Relaxed surfaces of CuTa2Zn2N5 (Cmc21)

Miller indices refer to the conventional cell with roughly a = 16.3 Å, b = 5.7 Å, c = 5.4 Å. A slab's termination, or an adsorbate's site, needn't be the most stable one. Unless it was free, the lattice is the bulk crystal's, which may come from another functional.

A (100) slab (4 Cu, 20 N, 8 Ta and 8 Zn atoms), relaxed in r2SCAN:
40
Lattice="5.3711 0 0 0 5.668 0 0 0 29.8761" pbc="T T F"
N 3.355 0.948 7.639
N 0.669 4.72 7.639
Zn 5.242 0.778 7.763
Zn 2.557 4.89 7.763
N 0.781 1.974 9.08
N 3.466 3.694 9.08
Ta 2.744 1.866 9.157
Ta 0.058 3.802 9.157
N 3.301 0.939 10.813
N 0.616 4.729 10.813
Cu 5.339 1.085 10.857
Cu 2.653 4.583 10.857
Ta 2.723 1.842 12.458
N 0.761 1.999 12.544
N 3.447 3.669 12.544
Ta 0.037 3.826 12.458
N 3.331 0.947 14.031
N 0.645 4.721 14.031
Zn 5.352 0.937 14.19
Zn 2.666 4.731 14.19
Zn 2.666 1.897 15.686
Zn 5.352 3.771 15.686
N 0.645 1.887 15.845
N 3.331 3.781 15.845
N 3.447 0.835 17.332
N 0.761 4.833 17.332
Ta 0.037 0.992 17.418
Ta 2.723 4.676 17.418
Cu 2.653 1.749 19.019
Cu 5.339 3.919 19.019
N 0.616 1.895 19.063
N 3.301 3.773 19.063
Ta 0.058 0.968 20.719
Ta 2.744 4.7 20.719
N 3.466 0.86 20.796
N 0.781 4.808 20.796
Zn 2.557 2.056 22.114
Zn 5.242 3.612 22.114
N 0.669 1.886 22.237
N 3.355 3.782 22.237

A (110) slab (4 Cu, 20 N, 8 Ta and 8 Zn atoms), relaxed in r2SCAN:
40
Lattice="5.3711 0 0 0 8.7132 0 0 0 25.9261" pbc="T T F"
N 3.027 1.365 7.3
Zn 3.243 2.966 8.024
N 3.236 7.071 8.461
Ta 2.667 0.254 8.722
Cu 5.067 7.381 8.899
N 0.732 0.283 9.078
N 3.393 4.102 9.468
Ta 2.721 5.891 9.843
Zn 5.285 4.094 9.948
N 0.756 5.886 10.023
N 3.411 0.984 10.452
Ta 5.362 0.935 10.693
N 0.686 2.726 11.029
Zn 2.68 2.803 10.989
N 3.464 6.408 11.608
Ta 0.052 6.58 11.761
Cu 2.681 8.342 11.903
N 0.602 8.405 12.128
N 3.345 3.342 12.806
Zn 0.006 3.476 12.799
Zn 2.692 5.238 13.127
N 0.659 5.371 13.12
N 3.288 0.309 13.798
Cu 5.366 0.371 14.023
Ta 2.738 2.133 14.165
N 0.778 2.306 14.318
Zn 5.365 5.91 14.937
N 3.371 5.987 14.897
Ta 2.677 7.778 15.233
N 0.726 7.729 15.474
N 3.441 2.827 15.903
Zn 2.599 4.619 15.979
Ta 0.036 2.822 16.083
N 0.708 4.611 16.458
N 3.418 8.43 16.848
Cu 2.382 1.332 17.027
Ta 5.353 8.459 17.204
N 0.551 1.642 17.465
Zn 0.558 5.747 17.902
N 0.341 7.348 18.626

A (010) slab (8 Cu, 40 N, 16 Ta and 16 Zn atoms), relaxed in r2SCAN:
80
Lattice="5.3711 0 0 0 16.4788 0 0 0 27.2278" pbc="T T F"
N 3.223 0 7.304
N 3.043 3.201 7.252
N 3.043 13.278 7.252
Cu 5.039 0 7.86
Ta 2.657 1.642 8.197
Ta 2.657 14.837 8.197
Zn 3.199 4.438 8.495
Zn 3.199 12.041 8.495
N 0.722 1.56 8.561
N 0.722 14.919 8.561
N 3.407 1.755 10.105
N 3.407 14.723 10.105
N 3.38 5.102 10.226
N 3.38 11.377 10.226
Ta 5.366 1.627 10.285
Ta 5.366 14.852 10.285
N 3.313 8.239 10.409
Zn 5.265 4.851 10.657
Zn 5.265 11.628 10.657
Cu 5.22 8.239 10.852
Cu 2.705 0 10.995
N 0.683 3.233 11.234
Zn 2.667 3.264 11.184
Ta 2.722 6.601 11.23
Ta 2.722 9.878 11.23
N 0.683 13.246 11.234
Zn 2.667 13.215 11.184
N 0.6 0 11.253
N 0.754 6.521 11.388
N 0.754 9.958 11.388
N 3.453 6.489 13.047
N 3.453 9.99 13.047
N 3.331 0 13.088
N 3.34 3.222 13.108
Zn 0.003 3.364 13.12
Zn 0.003 13.115 13.12
N 3.34 13.257 13.108
Cu 0.017 0 13.216
Ta 0.038 6.601 13.265
Ta 0.038 9.878 13.265
Ta 2.723 1.638 13.963
Cu 2.703 8.239 14.011
Ta 2.723 14.841 13.963
Zn 2.688 4.875 14.108
N 0.655 5.018 14.12
N 0.645 8.239 14.14
N 0.655 11.461 14.12
Zn 2.688 11.603 14.108
N 0.767 1.75 14.181
N 0.767 14.728 14.181
N 3.439 1.718 15.84
N 3.439 14.761 15.84
Ta 0.037 1.638 15.998
N 3.368 5.006 15.994
Zn 5.352 4.975 16.043
N 3.286 8.239 15.974
N 3.368 11.472 15.994
Zn 5.352 11.504 16.043
Ta 0.037 14.841 15.998
Cu 0.02 8.239 16.233
Cu 2.534 0 16.376
Zn 2.579 3.388 16.57
Zn 2.579 13.09 16.57
N 0.628 0 16.819
Ta 2.681 6.612 16.942
Ta 2.681 9.867 16.942
N 0.694 3.138 17.001
N 0.694 13.341 17.001
N 0.721 6.484 17.123
N 0.721 9.995 17.123
Zn 0.514 3.801 18.733
N 3.407 6.679 18.666
N 3.407 9.8 18.666
Zn 0.514 12.677 18.733
Ta 5.343 6.597 19.031
Ta 5.343 9.881 19.031
Cu 2.353 8.239 19.368
N 0.538 8.239 19.923
N 0.357 5.038 19.975
N 0.357 11.441 19.975
